Relaxed point defects in LiCu4Mg9BeAl5Te20 (I-4)

Each is one defect in a periodic cell, named by the atoms that it adds and removes. Nearby atoms may have rearranged, and its site needn't be the most stable one. Unless it was free, the lattice is the bulk crystal's, which may come from another functional.

Mg in place of one Te atom (Al10Be2Cu8Li2Mg19Te39, charge +2), relaxed in r2SCAN+rVV10:
80
Lattice="0 0 12.428 13.8268 0 0 0 13.8268 0" pbc="T T T"
Mg 12.46 4.321 0.04
Cu 2.662 5.548 0.027
Cu 11.127 8.325 0.045
Mg 1.38 9.577 0.042
Te 10.22 3.489 1.447
Te 4.742 6.183 1.424
Te 9.138 7.573 1.507
Te 3.579 10.404 1.491
Te 7.507 11.811 1.512
Te 6.327 2.01 1.574
Te 0.784 4.968 1.679
Te 13.07 8.832 1.666
Te 11.947 13.063 1.678
Mg 0.909 0.061 2.53
Al 4.087 8.212 2.847
Al 1.468 2.709 2.984
Al 9.775 5.532 3.032
Be -0.001 6.897 3.079
Mg 8.245 9.66 3.103
Al 6.874 13.779 3.111
Mg 11.015 1.484 3.194
Mg 5.585 4.174 3.161
Al 12.378 10.883 3.158
Mg 3.355 10.867 4.277
Te 1.979 7.715 4.433
Te 11.901 6.178 4.496
Te 7.768 5.027 4.646
Te 5.933 9.019 4.604
Te 0.625 11.788 4.556
Te 4.769 13.293 4.613
Te 8.873 0.571 4.696
Te 13.215 2.295 4.68
Te 3.433 3.327 4.684
Te 10.349 10.518 4.752
Cu 1.513 9.699 6.033
Cu 12.418 4.28 6.15
Mg 2.724 5.567 6.132
Mg 8.193 2.783 6.224
Li 6.902 7.037 6.227
Mg 11.137 8.271 6.173
Mg 13.786 0.112 6.265
Cu 4.22 1.402 6.25
Mg 5.776 11.33 6.304
Cu 9.675 12.523 6.267
Te 10.447 3.52 7.633
Te 13.395 9.001 7.622
Te 3.457 10.432 7.593
Te 2.228 0.656 7.716
Te 0.542 4.937 7.691
Te 4.927 6.029 7.75
Te 8.932 7.852 7.799
Te 11.626 13.258 7.792
Te 6.134 1.921 7.901
Te 7.813 11.975 7.972
Al 10.934 1.524 9.244
Al 2.904 12.462 9.209
Be 6.956 0.048 9.343
Mg 1.319 2.783 9.258
Mg 9.647 5.608 9.299
Al 0.044 6.968 9.264
Mg 4.229 8.247 9.255
Mg 12.559 11.073 9.265
Al 5.47 4.033 9.37
Al 8.405 9.834 9.425
Te 5.014 13.017 10.722
Te 8.857 0.839 10.765
Te 12.948 2.134 10.825
Te 11.821 6.459 10.832
Te 2.076 7.473 10.842
Te 0.968 11.787 10.838
Te 7.52 4.696 10.868
Te 6.315 9.162 10.871
Te 3.388 3.557 10.951
Te 10.472 10.342 10.986
Li 13.117 13.543 11.752
Mg 4.341 1.367 12.257
Cu 8.218 2.736 12.393
Mg 6.955 6.931 12.371
Cu 5.568 11.106 12.393
Mg 9.657 12.571 12.399

Mg in place of one Te atom (Al10Be2Cu8Li2Mg19Te39, charge +4), relaxed in r2SCAN+rVV10:
80
Lattice="0 0 12.428 13.8268 0 0 0 13.8268 0" pbc="T T T"
Cu 11.134 8.33 0.019
Te 10.187 3.526 1.389
Te 4.797 6.202 1.404
Te 9.163 7.589 1.493
Te 3.565 10.406 1.471
Te 0.764 5.141 1.582
Te 13.061 8.891 1.627
Te 7.474 11.791 1.556
Te 11.808 12.997 1.637
Te 6.349 2.024 1.66
Al 4.109 8.231 2.809
Mg 10.776 1.445 3.043
Al 9.764 5.546 3.006
Be 13.8 7.029 3.046
Mg 0.236 13.798 2.975
Mg 5.62 4.243 3.146
Mg 8.213 9.622 3.116
Al 6.866 13.759 3.144
Al 12.281 10.837 3.177
Al 1.237 3.631 3.594
Mg 3.329 10.88 4.233
Te 11.933 6.157 4.444
Te 1.993 7.701 4.395
Te 13.174 2.121 4.56
Te 5.903 9.025 4.603
Te 4.73 13.299 4.599
Te 7.798 5.036 4.656
Te 0.544 11.668 4.663
Te 8.859 0.529 4.752
Te 3.471 3.337 4.759
Te 10.303 10.451 4.791
Cu 12.51 4.323 6.131
Cu 1.592 9.588 6.084
Mg 8.242 2.794 6.225
Mg 2.817 5.681 6.211
Li 6.972 7.09 6.181
Mg 11.156 8.213 6.187
Cu 4.253 1.33 6.302
Mg 5.765 11.333 6.294
Cu 9.715 12.471 6.276
Mg 0.015 0.008 6.423
Te 10.544 3.5 7.595
Te 13.431 8.917 7.6
Te 3.471 10.43 7.611
Te 0.632 4.869 7.688
Te 5.031 6.106 7.737
Te 2.272 0.661 7.762
Te 8.963 7.823 7.805
Te 11.625 13.224 7.838
Te 6.166 1.947 7.882
Te 7.835 11.943 7.936
Mg 12.644 10.992 9.237
Al 2.912 12.439 9.239
Be 6.98 0.012 9.278
Al 10.981 1.531 9.262
Mg 1.345 2.74 9.332
Al 5.492 4.085 9.321
Mg 9.685 5.583 9.275
Al 0.064 6.912 9.254
Mg 4.273 8.273 9.28
Al 8.431 9.817 9.404
Te 8.85 0.853 10.73
Te 5.082 12.957 10.675
Te 7.549 4.676 10.832
Te 11.841 6.45 10.82
Te 2.086 7.476 10.82
Te 12.986 2.057 10.893
Te 3.442 3.588 10.935
Te 6.363 9.163 10.884
Te 10.511 10.341 10.95
Te 0.962 11.842 10.865
Li 12.712 13.328 11.495
Mg 4.802 1.489 11.961
Mg 7.014 6.92 12.333
Mg 9.478 12.501 12.295
Cu 8.154 2.711 12.384
Mg 12.418 4.291 12.414
Cu 2.757 5.595 12.421
Mg 1.386 9.604 12.426
Cu 5.581 11.087 12.407

Mg in place of one Te atom (Al10Be2Cu8Li2Mg19Te39, charge -2), loosely relaxed in r2SCAN+rVV10:
80
Lattice="0 0 12.428 13.8268 0 0 0 13.8268 0" pbc="T T T"
Mg 4.321 1.272 0.04
Mg 9.629 12.512 0.011
Li 0.037 13.803 0.036
Cu 11.061 8.373 0.136
Mg 1.373 9.788 0.113
Mg 6.659 6.511 0.356
Mg 3.612 6.173 0.929
Te 10.512 3.504 1.39
Te 6.531 1.973 1.523
Te 9.054 7.486 1.513
Te 3.532 10.67 1.532
Te 2.032 0.942 1.586
Te 7.485 11.753 1.584
Te 11.856 12.961 1.624
Te 13.052 8.891 1.717
Te 0.939 5.119 1.779
Mg 5.701 4.458 2.595
Al 3.811 8.26 2.749
Al 9.849 5.481 3.005
Mg 11.131 1.395 3.089
Al 6.962 13.802 3.14
Al 1.557 2.954 3.197
Be 0.018 7.022 3.225
Mg 8.211 9.554 3.173
Mg 2.702 12.618 3.249
Al 12.396 10.971 3.25
Te 7.777 4.893 4.513
Te 11.898 6.176 4.538
Te 5.893 8.825 4.495
Te 13.309 2.217 4.644
Te 3.705 3.492 4.591
Te 1.858 7.813 4.638
Te 9.007 0.5 4.703
Te 10.361 10.379 4.799
Te 0.594 11.626 4.815
Te 4.932 13.343 4.763
Cu 12.431 4.174 6.066
Mg 2.762 5.633 6.116
Li 6.899 6.915 6.106
Mg 8.241 2.718 6.167
Mg 5.578 11.022 6.16
Mg 0.072 0.079 6.323
Cu 4.191 1.504 6.273
Cu 9.59 12.36 6.294
Mg 11.286 8.248 6.365
Cu 1.224 9.616 6.379
Te 10.486 3.431 7.63
Te 0.578 4.811 7.585
Te 8.873 7.812 7.745
Te 3.359 10.403 7.703
Te 11.617 13.137 7.703
Te 4.944 6.074 7.819
Te 2.24 0.828 7.874
Te 6.18 1.95 7.894
Te 7.644 11.823 7.931
Te 13.388 8.659 8.07
Al 10.918 1.343 9.201
Mg 9.659 5.589 9.221
Al 2.896 12.494 9.234
Mg 4.304 8.336 9.349
Mg 12.535 10.973 9.264
Be 6.912 13.814 9.301
Al 5.604 4.067 9.391
Al 8.312 9.722 9.48
Mg 1.242 3.086 9.632
Al 0.191 6.197 9.821
Te 8.834 0.742 10.714
Te 5.027 13.035 10.734
Te 12.867 1.843 10.827
Te 0.863 11.88 10.795
Te 7.651 4.692 10.88
Te 11.624 6.446 10.927
Te 10.393 10.311 10.972
Te 3.656 3.586 11.088
Te 2.302 7.605 11.116
Te 6.353 8.978 11.102
Cu 1.481 5.064 11.495
Mg 12.828 4.298 12.138
Cu 8.464 2.723 12.377
Cu 5.554 11.096 12.379

Mg in place of one Te atom (Al10Be2Cu8Li2Mg19Te39, charge -4), loosely relaxed in r2SCAN+rVV10:
80
Lattice="0 0 12.428 13.8268 0 0 0 13.8268 0" pbc="T T T"
Cu 11.016 8.42 0.046
Mg 1.387 9.692 0.036
Li 0.065 13.789 0.019
Cu 5.38 11.074 0.154
Mg 6.873 6.202 0.553
Mg 3.9 6.525 0.751
Te 10.546 3.508 1.358
Te 6.498 2.027 1.525
Te 11.832 12.915 1.528
Te 2.043 1.017 1.562
Te 9.166 7.442 1.587
Te 7.439 11.769 1.599
Te 13.042 8.882 1.67
Te 3.325 10.729 1.669
Te 0.991 5.171 1.767
Mg 5.503 4.511 2.638
Al 3.82 8.289 2.806
Mg 11.174 1.377 2.99
Al 6.961 0.019 3.115
Al 9.901 5.433 3.056
Mg 8.178 9.535 3.141
Al 1.556 3.024 3.192
Be 0.035 7.016 3.198
Al 12.414 10.97 3.2
Mg 2.601 12.738 3.308
Te 7.764 4.829 4.467
Te 5.89 8.876 4.536
Te 9.048 0.579 4.609
Te 13.319 2.19 4.617
Te 11.963 6.134 4.552
Te 3.654 3.515 4.684
Te 1.837 7.836 4.663
Te 10.368 10.404 4.729
Te 4.909 13.393 4.724
Te 0.546 11.657 4.856
Cu 12.496 4.135 6.089
Li 6.934 6.864 6.054
Mg 8.259 2.721 6.169
Mg 2.795 5.723 6.201
Mg 5.571 11.112 6.192
Cu 9.696 12.457 6.168
Cu 4.183 1.501 6.305
Mg 11.316 8.263 6.29
Mg 0.065 0.101 6.378
Cu 1.248 9.645 6.407
Te 10.517 3.402 7.623
Te 0.616 4.813 7.626
Te 8.956 7.741 7.564
Te 7.71 12.009 7.734
Te 11.63 13.124 7.742
Te 3.399 10.361 7.751
Te 2.246 0.812 7.92
Te 6.187 1.963 7.895
Te 5.006 6.156 7.866
Te 13.348 8.714 8.04
Mg 9.722 5.643 9.132
Al 10.911 1.33 9.22
Al 7.654 9.6 9.184
Al 2.857 12.432 9.247
Be 6.932 13.79 9.241
Al 5.646 4.106 9.367
Mg 4.978 8.578 9.45
Mg 12.304 10.877 9.361
Mg 1.276 3.118 9.694
Al 0.244 6.223 9.857
Te 8.83 0.706 10.732
Te 5.044 12.906 10.729
Te 12.878 1.851 10.832
Te 7.745 4.669 10.812
Te 9.994 10.158 10.82
Te 0.783 11.825 10.776
Te 11.661 6.436 10.916
Te 2.324 7.621 10.879
Te 3.731 3.563 11.069
Cu 1.572 5.095 11.535
Te 5.875 8.561 12.042
Mg 12.918 4.322 12.142
Mg 4.367 1.208 12.417
Cu 8.466 2.711 12.378
Mg 9.579 12.362 12.359

Mg in place of one Te atom (Al10Be2Cu8Li2Mg19Te39, charge +3, atomic moments summing to 0.4 μB), relaxed in r2SCAN+rVV10:
80
Lattice="0 0 12.428 13.8268 0 0 0 13.8268 0" pbc="T T T"
Mg 12.443 4.318 0.01
Cu 2.693 5.562 0.022
Cu 11.133 8.334 0.041
Mg 1.386 9.583 0.02
Te 10.21 3.508 1.418
Te 4.762 6.179 1.418
Te 9.147 7.577 1.497
Te 3.584 10.39 1.467
Te 7.501 11.793 1.528
Te 6.354 2.015 1.621
Te 0.768 5.03 1.643
Te 13.073 8.852 1.654
Te 11.913 13.062 1.674
Al 4.102 8.216 2.828
Mg 0.509 0.213 2.87
Al 9.765 5.539 3.017
Mg 10.898 1.48 3.142
Be 13.817 6.95 3.082
Mg 8.237 9.636 3.112
Al 6.875 13.756 3.123
Al 1.38 2.993 3.188
Mg 5.599 4.199 3.158
Al 12.358 10.877 3.164
Mg 3.336 10.901 4.219
Te 1.984 7.722 4.412
Te 11.907 6.168 4.475
Te 5.928 9.015 4.598
Te 0.596 11.777 4.599
Te 4.761 13.293 4.611
Te 8.865 0.542 4.726
Te 13.136 2.258 4.71
Te 3.456 3.331 4.73
Te 7.782 5.03 4.651
Te 10.345 10.493 4.755
Cu 1.553 9.681 6.037
Mg 8.192 2.779 6.215
Cu 12.395 4.335 6.193
Mg 2.722 5.618 6.152
Li 6.931 7.06 6.209
Mg 11.148 8.253 6.179
Cu 4.237 1.379 6.266
Mg 5.773 11.316 6.291
Cu 9.706 12.49 6.268
Mg 13.796 0.07 6.37
Te 10.452 3.494 7.636
Te 13.419 8.962 7.602
Te 3.466 10.424 7.593
Te 2.254 0.657 7.733
Te 0.562 4.902 7.701
Te 4.952 6.052 7.714
Te 8.949 7.842 7.799
Te 11.618 13.231 7.832
Te 6.144 1.927 7.897
Te 7.832 11.949 7.942
Al 2.913 12.443 9.209
Be 6.977 0.013 9.298
Al 10.954 1.517 9.27
Mg 1.331 2.756 9.29
Al 5.474 4.064 9.333
Mg 9.659 5.606 9.295
Al 0.053 6.948 9.262
Mg 4.248 8.249 9.255
Mg 12.607 11.021 9.255
Al 8.426 9.827 9.419
Te 5.067 12.956 10.678
Te 8.849 0.835 10.751
Te 7.527 4.681 10.846
Te 11.827 6.466 10.827
Te 2.084 7.466 10.832
Te 0.977 11.801 10.838
Te 12.967 2.104 10.86
Te 3.412 3.576 10.937
Te 6.342 9.147 10.864
Te 10.496 10.35 10.979
Li 12.921 13.426 11.618
Mg 4.674 1.445 12.023
Cu 8.196 2.723 12.385
Mg 6.977 6.917 12.356
Cu 5.593 11.079 12.393
Mg 9.599 12.552 12.375

Mg in place of one Te atom (Al10Be2Cu8Li2Mg19Te39, charge -1, atomic moments summing to 0.4 μB), relaxed in r2SCAN+rVV10:
80
Lattice="0 0 12.428 13.8268 0 0 0 13.8268 0" pbc="T T T"
Li 0.023 13.802 0.034
Mg 4.314 1.268 0.051
Cu 11.054 8.387 0.124
Mg 1.329 9.769 0.09
Mg 6.691 6.693 0.274
Mg 3.546 6.098 0.849
Te 10.507 3.503 1.389
Te 6.522 2.017 1.518
Te 9.056 7.511 1.523
Te 3.553 10.524 1.516
Te 2.036 0.89 1.592
Te 7.476 11.793 1.577
Te 11.851 12.955 1.622
Te 13.04 8.881 1.718
Te 0.924 5.078 1.771
Mg 5.664 4.401 2.742
Al 3.939 8.241 2.852
Al 9.861 5.486 2.993
Al 6.956 0.01 3.144
Mg 11.128 1.387 3.086
Al 1.541 2.906 3.199
Be 0.014 7.001 3.19
Mg 8.245 9.608 3.158
Al 12.4 10.973 3.249
Mg 2.726 12.538 3.224
Te 7.786 4.915 4.515
Te 11.907 6.177 4.531
Te 5.956 8.832 4.533
Te 3.67 3.465 4.623
Te 1.91 7.771 4.579
Te 8.998 0.521 4.702
Te 13.295 2.209 4.652
Te 4.919 13.344 4.746
Te 10.371 10.392 4.805
Te 0.607 11.622 4.803
Cu 12.414 4.173 6.064
Mg 2.755 5.613 6.148
Li 6.911 6.895 6.147
Mg 8.228 2.727 6.178
Mg 5.582 11.062 6.182
Mg 0.083 0.077 6.324
Cu 4.195 1.48 6.294
Cu 1.26 9.605 6.327
Cu 9.594 12.377 6.282
Mg 11.291 8.251 6.358
Te 10.47 3.446 7.638
Te 0.565 4.795 7.585
Te 8.886 7.814 7.747
Te 3.359 10.412 7.694
Te 11.62 13.143 7.691
Te 4.94 6.074 7.83
Te 2.241 0.836 7.893
Te 6.169 1.964 7.918
Te 7.656 11.847 7.925
Te 13.422 8.654 8.023
Al 10.916 1.346 9.189
Mg 9.64 5.593 9.246
Mg 12.554 10.965 9.23
Al 2.894 12.495 9.242
Mg 4.284 8.343 9.334
Be 6.914 13.821 9.313
Al 5.595 4.081 9.413
Al 8.342 9.746 9.452
Mg 1.237 3.072 9.639
Al 0.181 6.164 9.822
Te 8.831 0.761 10.713
Te 5.02 13.043 10.742
Te 12.858 1.836 10.826
Te 0.862 11.877 10.798
Te 7.616 4.724 10.935
Te 11.623 6.46 10.919
Te 10.411 10.325 10.956
Te 2.282 7.592 11.105
Te 6.347 9.037 11.052
Te 3.667 3.627 11.156
Cu 1.441 5.026 11.501
Mg 12.785 4.286 12.122
Cu 8.47 2.732 12.374
Cu 5.553 11.111 12.388
Mg 9.633 12.523 12.424

Mg in place of one Te atom (Al10Be2Cu8Li2Mg19Te39, charge -3, atomic moments summing to 0.3 μB), relaxed in r2SCAN+rVV10:
80
Lattice="0 0 12.428 13.8268 0 0 0 13.8268 0" pbc="T T T"
Li 0.05 13.802 0.028
Mg 4.347 1.266 0.056
Cu 11.055 8.376 0.137
Mg 1.388 9.743 0.116
Mg 6.559 6.584 0.3
Mg 3.728 6.103 0.891
Te 10.488 3.508 1.394
Te 9.032 7.482 1.483
Te 3.548 10.62 1.533
Te 2.035 0.961 1.587
Te 6.521 2.011 1.555
Te 7.484 11.756 1.571
Te 11.858 12.973 1.608
Te 13.052 8.888 1.722
Te 0.922 5.111 1.812
Mg 5.542 4.5 2.632
Al 3.864 8.146 2.724
Al 9.82 5.498 3.004
Mg 11.142 1.407 3.079
Mg 8.201 9.545 3.146
Al 6.964 13.812 3.121
Al 1.566 2.962 3.228
Be 0.013 7.023 3.247
Al 12.406 10.982 3.233
Mg 2.719 12.606 3.202
Te 7.739 4.901 4.495
Te 11.878 6.183 4.545
Te 5.905 8.827 4.502
Te 1.863 7.818 4.646
Te 9.009 0.537 4.677
Te 13.299 2.228 4.658
Te 3.661 3.438 4.704
Te 4.93 13.34 4.747
Te 10.352 10.408 4.76
Te 0.606 11.65 4.786
Cu 12.429 4.189 6.085
Mg 2.744 5.642 6.14
Li 6.915 6.926 6.117
Mg 8.233 2.747 6.15
Mg 5.573 11.027 6.152
Cu 9.612 12.402 6.249
Mg 0.078 0.082 6.313
Cu 4.176 1.458 6.319
Mg 11.28 8.296 6.343
Cu 1.216 9.648 6.361
Te 10.476 3.44 7.632
Te 0.57 4.813 7.63
Te 8.891 7.837 7.735
Te 3.364 10.388 7.71
Te 11.621 13.149 7.693
Te 4.947 6.086 7.822
Te 2.229 0.786 7.904
Te 6.184 1.958 7.889
Te 7.657 11.886 7.865
Te 13.362 8.704 8.029
Al 10.911 1.348 9.196
Mg 9.675 5.617 9.221
Mg 12.543 10.983 9.249
Al 2.903 12.462 9.259
Be 6.922 13.825 9.278
Al 5.627 4.083 9.389
Mg 4.303 8.321 9.391
Al 8.311 9.792 9.436
Mg 1.265 3.044 9.64
Al 0.238 6.084 9.931
Te 8.83 0.745 10.715
Te 5.044 13.035 10.73
Te 12.856 1.844 10.83
Te 0.87 11.853 10.814
Te 7.669 4.716 10.875
Te 11.655 6.444 10.937
Te 10.41 10.319 10.953
Te 3.682 3.549 11.07
Te 2.262 7.547 11.105
Te 6.394 9.007 11.058
Cu 1.51 4.955 11.603
Mg 12.809 4.281 12.197
Cu 8.435 2.729 12.371
Cu 5.552 11.083 12.366
Mg 9.631 12.502 12.424

Mg in place of one Cu atom (Al10Be2Cu7Li2Mg19Te40, charge +1), relaxed in r2SCAN+rVV10:
80
Lattice="0 0 12.428 13.8268 0 0 0 13.8268 0" pbc="T T T"
Li 0.001 0.011 -0.001
Mg 4.18 1.396 0.005
Mg 12.5 4.198 0.018
Mg 6.928 6.848 0.039
Cu 2.685 5.531 0.064
Cu 11.136 8.292 0.061
Te 6.387 2.029 1.523
Te 10.271 3.431 1.457
Te 4.674 6.297 1.524
Te 9.146 7.519 1.515
Te 1.98 0.877 1.582
Te 3.416 10.352 1.579
Te 7.578 11.828 1.622
Te 11.865 12.963 1.593
Te 0.764 4.989 1.689
Te 13.045 8.832 1.706
Al 9.806 5.474 3.035
Mg 11.103 1.347 3.109
Mg 5.576 4.179 3.108
Be 13.825 6.9 3.108
Al 4.02 8.277 3.104
Al 6.915 0.056 3.153
Al 1.422 2.892 3.175
Mg 8.292 9.581 3.154
Al 12.395 10.943 3.179
Mg 2.687 12.553 3.177
Te 11.904 6.139 4.517
Te 7.785 4.94 4.615
Te 1.908 7.656 4.554
Te 6.043 8.899 4.636
Te 8.953 0.556 4.701
Te 13.212 2.232 4.691
Te 3.478 3.347 4.742
Te 0.594 11.596 4.718
Te 4.891 13.291 4.694
Te 10.361 10.473 4.773
Cu 12.442 4.219 6.149
Mg 13.801 0.009 6.21
Mg 8.259 2.747 6.23
Mg 2.705 5.551 6.205
Li 6.922 6.911 6.209
Mg 11.139 8.232 6.188
Cu 1.378 9.603 6.158
Mg 5.589 11.113 6.234
Cu 4.214 1.388 6.275
Cu 9.611 12.45 6.276
Te 2.21 0.628 7.712
Te 10.478 3.491 7.68
Te 0.527 4.882 7.748
Te 3.356 10.352 7.668
Te 11.591 13.222 7.741
Te 4.934 6.032 7.772
Te 8.916 7.778 7.776
Te 13.295 8.937 7.754
Te 6.156 1.944 7.88
Te 7.681 11.908 7.899
Al 10.949 1.444 9.249
Al 2.825 12.402 9.204
Be 6.952 0.038 9.276
Mg 1.326 2.732 9.317
Mg 9.654 5.58 9.33
Al 13.82 6.905 9.322
Mg 4.128 8.213 9.273
Al 8.402 9.804 9.337
Mg 12.486 11.1 9.302
Al 5.486 4.034 9.379
Te 8.84 0.775 10.728
Te 4.949 13.169 10.656
Te 12.955 1.984 10.847
Te 6.338 9.016 10.812
Te 0.864 11.853 10.843
Te 3.429 3.58 10.949
Te 7.53 4.674 10.895
Te 11.801 6.377 10.905
Te 2.022 7.45 10.901
Te 10.398 10.266 10.966
Cu 8.306 2.699 12.361
Mg 1.253 9.611 12.413
Mg 5.521 11.099 12.393
Mg 9.695 12.528 12.372

Be in place of one Te atom (Al10Be3Cu8Li2Mg18Te39, charge +2), relaxed in r2SCAN+rVV10:
80
Lattice="0 0 12.428 13.8268 0 0 0 13.8268 0" pbc="T T T"
Cu 2.843 5.462 0.017
Cu 11.308 9.137 0.92
Te 10.317 3.429 1.386
Te 6.396 2.009 1.498
Te 4.785 6.248 1.508
Te 9.201 7.607 1.52
Te 3.591 10.362 1.506
Te 7.425 11.812 1.472
Te 11.798 13.081 1.5
Te 2.031 0.784 1.588
Te 0.891 4.846 1.607
Al 12.199 10.762 2.645
Al 9.778 5.423 2.943
Al 4.083 8.266 3.002
Be 11.069 8.585 3.037
Mg 11.065 1.366 3.113
Mg 5.635 4.129 3.105
Mg 8.053 9.681 3.1
Al 6.877 13.807 3.081
Al 1.514 2.782 3.167
Mg 2.684 12.416 3.165
Be 0.328 6.392 3.314
Te 11.902 6.526 4.217
Te 0.392 11.406 4.388
Te 1.962 7.662 4.494
Te 13.218 2.239 4.643
Te 7.86 4.918 4.61
Te 10.295 10.426 4.62
Te 8.926 0.51 4.652
Te 3.521 3.341 4.742
Te 6.002 8.83 4.686
Te 4.881 13.252 4.681
Cu 1.313 9.657 6.044
Mg 13.771 13.67 5.997
Mg 8.267 2.685 6.231
Mg 2.79 5.566 6.194
Li 7.047 6.894 6.239
Mg 5.588 11.097 6.247
Cu 4.215 1.355 6.259
Mg 11.132 8.368 6.32
Cu 9.539 12.561 6.366
Cu 12.589 3.815 6.491
Te 2.145 0.574 7.569
Te 3.299 10.352 7.599
Te 10.434 3.532 7.749
Te 11.622 13.196 7.694
Te 0.585 4.978 7.751
Te 5.017 6.023 7.751
Te 13.344 8.985 7.777
Te 6.15 1.906 7.865
Te 8.976 7.765 7.892
Te 7.689 11.839 7.943
Al 2.872 12.44 9.145
Al 10.957 1.42 9.224
Mg 1.362 2.707 9.196
Mg 4.232 8.252 9.204
Mg 12.488 11.126 9.341
Be 6.913 13.82 9.285
Al 5.54 4.014 9.358
Al 13.825 6.955 9.382
Mg 9.828 5.652 9.512
Al 8.414 9.785 9.473
Te 8.824 0.806 10.673
Te 4.963 13.06 10.666
Te 12.987 2.035 10.766
Te 0.873 11.959 10.802
Te 3.464 3.503 10.883
Te 7.577 4.708 10.894
Te 2.135 7.383 10.86
Te 6.285 9.177 10.873
Te 11.915 6.636 11.132
Te 10.46 10.321 11.09
Mg 1.729 9.744 12.08
Cu 8.302 2.704 12.34
Mg 6.892 6.947 12.315
Cu 5.489 11.158 12.329
Li 0.001 0.102 12.415
Mg 4.212 1.305 12.384
Mg 12.531 4.248 12.356
Mg 9.592 12.608 12.37

Be in place of one Te atom (Al10Be3Cu8Li2Mg18Te39, charge +4), relaxed in r2SCAN+rVV10:
80
Lattice="0 0 12.428 13.8268 0 0 0 13.8268 0" pbc="T T T"
Li 0.114 0 0.035
Cu 11.055 8.272 0.015
Te 10.039 3.421 1.415
Te 4.666 6.179 1.388
Te 3.488 10.384 1.4
Te 9.077 7.53 1.492
Te 7.467 11.8 1.455
Te 11.867 12.981 1.524
Te 0.633 5.06 1.628
Te 12.979 8.896 1.594
Te 5.955 1.955 1.936
Al 3.986 8.231 2.777
Mg 10.84 1.268 2.962
Al 9.705 5.5 3.002
Be 13.703 7.021 2.968
Mg 8.201 9.652 3.064
Al 12.304 10.935 3.115
Al 6.972 13.647 3.172
Mg 5.587 4.438 3.264
Be 4.41 1.543 3.725
Al 0.706 3.74 3.856
Mg 3.045 10.868 4.116
Te 11.885 6.125 4.433
Te 1.884 7.698 4.37
Te 5.834 9.068 4.503
Te 13.05 1.854 4.567
Te 0.486 11.675 4.627
Te 4.764 13.162 4.619
Te 3.264 3.438 4.717
Te 7.798 5.027 4.737
Te 10.296 10.422 4.712
Te 8.885 0.508 4.753
Cu 12.7 4.083 5.826
Cu 1.341 9.656 6.013
Cu 4.183 1.396 6.123
Li 6.902 7.158 6.104
Mg 11.085 8.216 6.186
Cu 9.684 12.395 6.235
Mg 8.294 2.759 6.26
Mg 2.675 5.853 6.31
Mg 13.821 13.712 6.38
Mg 5.632 11.062 6.461
Te 10.617 3.479 7.577
Te 3.277 10.366 7.639
Te 2.259 0.648 7.688
Te 0.545 4.832 7.672
Te 4.965 6.174 7.694
Te 13.303 8.911 7.674
Te 6.106 1.944 7.808
Te 8.868 7.762 7.787
Te 11.557 13.183 7.807
Te 7.772 11.883 7.877
Al 10.963 1.466 9.24
Al 5.307 4.098 9.212
Mg 9.621 5.509 9.234
Al 2.874 12.451 9.235
Be 6.872 13.741 9.219
Mg 1.293 2.687 9.31
Al 13.734 6.87 9.26
Mg 4.1 8.255 9.34
Mg 12.493 11.037 9.316
Al 8.333 9.758 9.389
Te 8.752 0.736 10.686
Te 5.021 13.019 10.701
Te 7.359 4.681 10.778
Te 11.712 6.357 10.846
Te 0.884 11.868 10.813
Te 12.947 1.98 10.892
Te 3.42 3.471 10.942
Te 1.94 7.37 10.855
Te 6.242 9.147 10.867
Te 10.374 10.242 10.937
Mg 5.537 1.777 11.546
Cu 8.232 2.75 12.134
Mg 12.312 4.191 12.422
Cu 2.633 5.455 12.425
Mg 6.9 6.933 12.355
Mg 1.275 9.606 12.368
Cu 5.516 11.102 12.378
Mg 9.675 12.48 12.351

Be in place of one Te atom (Al10Be3Cu8Li2Mg18Te39, charge -2), loosely relaxed in r2SCAN+rVV10:
80
Lattice="0 0 12.428 13.8268 0 0 0 13.8268 0" pbc="T T T"
Mg 4.183 1.308 0.008
Mg 12.569 4.272 0.035
Cu 11.789 8.634 0.012
Mg 9.613 12.49 0.022
Li 13.74 13.731 0.01
Cu 2.764 5.545 0.073
Mg 7.194 7.024 0.094
Mg 0.546 9.251 0.12
Te 3.235 10.24 1.347
Te 6.386 2.028 1.528
Te 10.316 3.497 1.478
Te 4.828 6.345 1.474
Te 9.594 7.709 1.508
Te 7.35 11.774 1.511
Te 1.978 0.776 1.578
Te 0.85 4.973 1.724
Te 11.769 12.911 1.651
Be 12.74 8.559 1.967
Be 13.814 7.026 3.008
Al 3.992 8.351 2.991
Al 12.321 10.576 3.048
Mg 11.107 1.328 3.082
Al 1.46 2.832 3.133
Mg 5.598 4.209 3.082
Al 9.923 5.571 3.065
Mg 8.34 9.688 3.122
Mg 2.674 12.344 3.094
Al 6.892 13.809 3.109
Te 1.951 7.662 4.517
Te 6.046 8.936 4.547
Te 7.822 5.001 4.581
Te 11.981 6.122 4.598
Te 0.539 11.554 4.648
Te 8.912 0.584 4.676
Te 13.236 2.2 4.678
Te 3.516 3.332 4.733
Te 4.84 13.273 4.657
Te 10.279 10.561 4.865
Cu 1.403 9.625 6.12
Mg 8.236 2.771 6.212
Cu 12.457 4.16 6.178
Mg 2.749 5.582 6.159
Li 6.902 6.97 6.19
Mg 11.104 8.281 6.154
Mg 5.571 11.11 6.211
Mg 0.013 13.766 6.159
Cu 4.218 1.366 6.296
Cu 9.562 12.54 6.346
Te 2.212 0.579 7.745
Te 10.471 3.454 7.691
Te 0.59 4.836 7.724
Te 13.31 8.912 7.722
Te 3.367 10.335 7.69
Te 4.938 6.068 7.816
Te 8.892 7.798 7.805
Te 11.616 13.235 7.751
Te 6.154 1.959 7.923
Te 7.617 11.95 7.921
Al 10.955 1.423 9.292
Mg 1.357 2.703 9.333
Mg 9.696 5.593 9.315
Al 0.046 6.872 9.288
Mg 12.522 11.083 9.304
Al 2.826 12.358 9.295
Be 6.885 0.017 9.362
Al 5.515 4.072 9.418
Mg 4.174 8.264 9.386
Al 8.331 9.837 9.38
Te 8.832 0.775 10.768
Te 4.949 13.045 10.76
Te 12.972 1.998 10.882
Te 7.575 4.743 10.939
Te 11.839 6.417 10.867
Te 2.016 7.448 10.91
Te 6.321 9.141 10.946
Te 10.385 10.314 10.918
Te 0.865 11.719 10.895
Te 3.467 3.55 10.977
Cu 8.328 2.734 12.389
Cu 5.328 11.066 12.423
